Relaxed surfaces of NdNi2Si2 (I4/mmm)

Miller indices refer to the conventional cell with roughly a = 4.0 Å, c = 9.6 Å. A slab's termination, or an adsorbate's site, needn't be the most stable one. Unless it was free, the lattice is the bulk crystal's, which may come from another functional.

A (103) slab (3 Nd, 6 Ni and 6 Si atoms), relaxed in r2SCAN:
15
Lattice="4.0386 0 0 -2.0193 7.7201 0 0 0 21.7787" pbc="T T F"
Ni 2.019 1.393 8.118
Si 0 6.897 8.233
Nd 2.019 4.623 8.404
Si 0 2.257 8.599
Ni 2.02 7.664 8.952
Ni 0.001 6.006 10.331
Si 0 3.739 10.63
Nd 2.019 1.382 10.889
Si 2.02 6.745 11.149
Ni 2.019 4.479 11.448
Ni 0 2.821 12.827
Si 0 0.507 13.18
Nd 0 5.861 13.375
Si 2.019 3.587 13.546
Ni 2.019 1.371 13.66

A (103) slab with H added as an adsorbate (1 H, 6 Nd, 12 Ni and 12 Si atoms), relaxed in r2SCAN with the first 16 atoms held:
31
Lattice="2.0193 7.7201 0 -8.0771 0 0 0 0 21.7787" pbc="T T F"
Ni -6.058 1.393 6.868
Ni -2.019 1.393 6.868
Si -4.038 6.897 6.983
Si 0 6.897 6.983
Nd -6.058 4.623 7.154
Nd -2.019 4.623 7.154
Si -4.038 2.257 7.349
Si 0 2.257 7.349
Ni -6.058 7.664 7.702
Ni -2.019 7.664 7.702
Ni -4.038 6.006 9.081
Ni 0.001 6.006 9.081
Si -4.039 3.739 9.38
Si 0 3.739 9.38
Nd -6.058 1.382 9.639
Nd -2.019 1.382 9.639
Si -2.019 6.735 9.905
Si -6.056 6.751 9.894
Ni -6.06 4.489 10.201
Ni -2.017 4.468 10.197
Ni -4.031 2.844 11.593
Ni -0.012 2.844 11.59
Si -4.036 0.527 11.922
Si -0.003 0.519 11.906
Nd -4.015 5.881 12.143
Nd -0.027 5.894 12.145
Si -6.061 3.577 12.267
Si -2.021 3.614 12.291
Ni -6.062 1.371 12.406
Ni -2.016 1.401 12.43
H -2.023 4.894 13.304

A (103) slab with H added as an adsorbate (1 H, 6 Nd, 12 Ni and 12 Si atoms), relaxed in r2SCAN with the first 16 atoms held:
31
Lattice="2.0193 7.7201 0 -8.0771 0 0 0 0 21.7787" pbc="T T F"
Ni -6.058 1.393 6.868
Ni -2.019 1.393 6.868
Si -4.038 6.897 6.983
Si 0 6.897 6.983
Nd -6.058 4.623 7.154
Nd -2.019 4.623 7.154
Si -4.038 2.257 7.349
Si 0 2.257 7.349
Ni -6.058 7.664 7.702
Ni -2.019 7.664 7.702
Ni -4.038 6.006 9.081
Ni 0.001 6.006 9.081
Si -4.039 3.739 9.38
Si 0 3.739 9.38
Nd -6.058 1.382 9.639
Nd -2.019 1.382 9.639
Si -6.058 6.731 9.875
Si -2.018 6.744 9.897
Ni -6.053 4.474 10.213
Ni -2.025 4.475 10.194
Ni -4.041 2.875 11.574
Ni 0.003 2.881 11.605
Si -4.039 0.54 11.913
Si 0.001 0.564 11.963
Nd -4.057 5.915 12.15
Nd 0.018 5.916 12.153
Si -6.053 3.64 12.329
Si -2.025 3.639 12.303
Ni -6.045 1.422 12.363
Ni -2.031 1.421 12.358
H -6.058 6.893 12.883

A (103) slab with N added as an adsorbate (1 N, 6 Nd, 12 Ni and 12 Si atoms), relaxed in r2SCAN with the first 16 atoms held:
31
Lattice="2.0193 7.7201 0 -8.0771 0 0 0 0 21.7787" pbc="T T F"
Ni -6.058 1.393 6.868
Ni -2.019 1.393 6.868
Si -4.038 6.897 6.983
Si 0 6.897 6.983
Nd -6.058 4.623 7.154
Nd -2.019 4.623 7.154
Si -4.038 2.257 7.349
Si 0 2.257 7.349
Ni -6.058 7.664 7.702
Ni -2.019 7.664 7.702
Ni -4.038 6.006 9.081
Ni 0.001 6.006 9.081
Si -4.039 3.739 9.38
Si 0 3.739 9.38
Nd -6.058 1.382 9.639
Nd -2.019 1.382 9.639
Si -6.053 6.749 9.914
Si -2.022 6.745 9.892
Ni -2.017 4.448 10.178
Ni -6.06 4.49 10.204
Ni -4.04 2.875 11.541
Ni 0 2.852 11.547
Si 0.013 0.546 11.916
Si -4.049 0.591 11.858
Si -6.064 3.595 12.259
Nd -3.932 5.906 12.313
Nd -0.107 5.927 12.311
Ni -6.057 1.398 12.437
Ni -2.018 1.385 12.392
Si -2.015 3.587 12.364
N -2.011 5.016 13.253

A (103) slab with N added as an adsorbate (1 N, 6 Nd, 12 Ni and 12 Si atoms), relaxed in r2SCAN with the first 16 atoms held:
31
Lattice="2.0193 7.7201 0 -8.0771 0 0 0 0 21.7787" pbc="T T F"
Ni -6.058 1.393 6.868
Ni -2.019 1.393 6.868
Si -4.038 6.897 6.983
Si 0 6.897 6.983
Nd -6.058 4.623 7.154
Nd -2.019 4.623 7.154
Si -4.038 2.257 7.349
Si 0 2.257 7.349
Ni -6.058 7.664 7.702
Ni -2.019 7.664 7.702
Ni -4.038 6.006 9.081
Ni 0.001 6.006 9.081
Si -4.039 3.739 9.38
Si 0 3.739 9.38
Nd -6.058 1.382 9.639
Nd -2.019 1.382 9.639
Si -2.029 6.727 9.867
Si -6.053 6.756 9.892
Ni -6.054 4.506 10.159
Ni -2.015 4.461 10.25
Ni -4.079 2.889 11.549
Ni -0.076 2.82 11.58
Si -0.007 0.5 11.875
Si -4.18 0.66 11.952
Nd -4.001 5.893 12.186
Nd -0.015 5.873 12.203
Si -2.066 3.521 12.335
Si -6.08 3.636 12.275
Ni -6.166 1.444 12.391
Ni -1.997 1.27 12.529
N -1.15 7.628 13.094
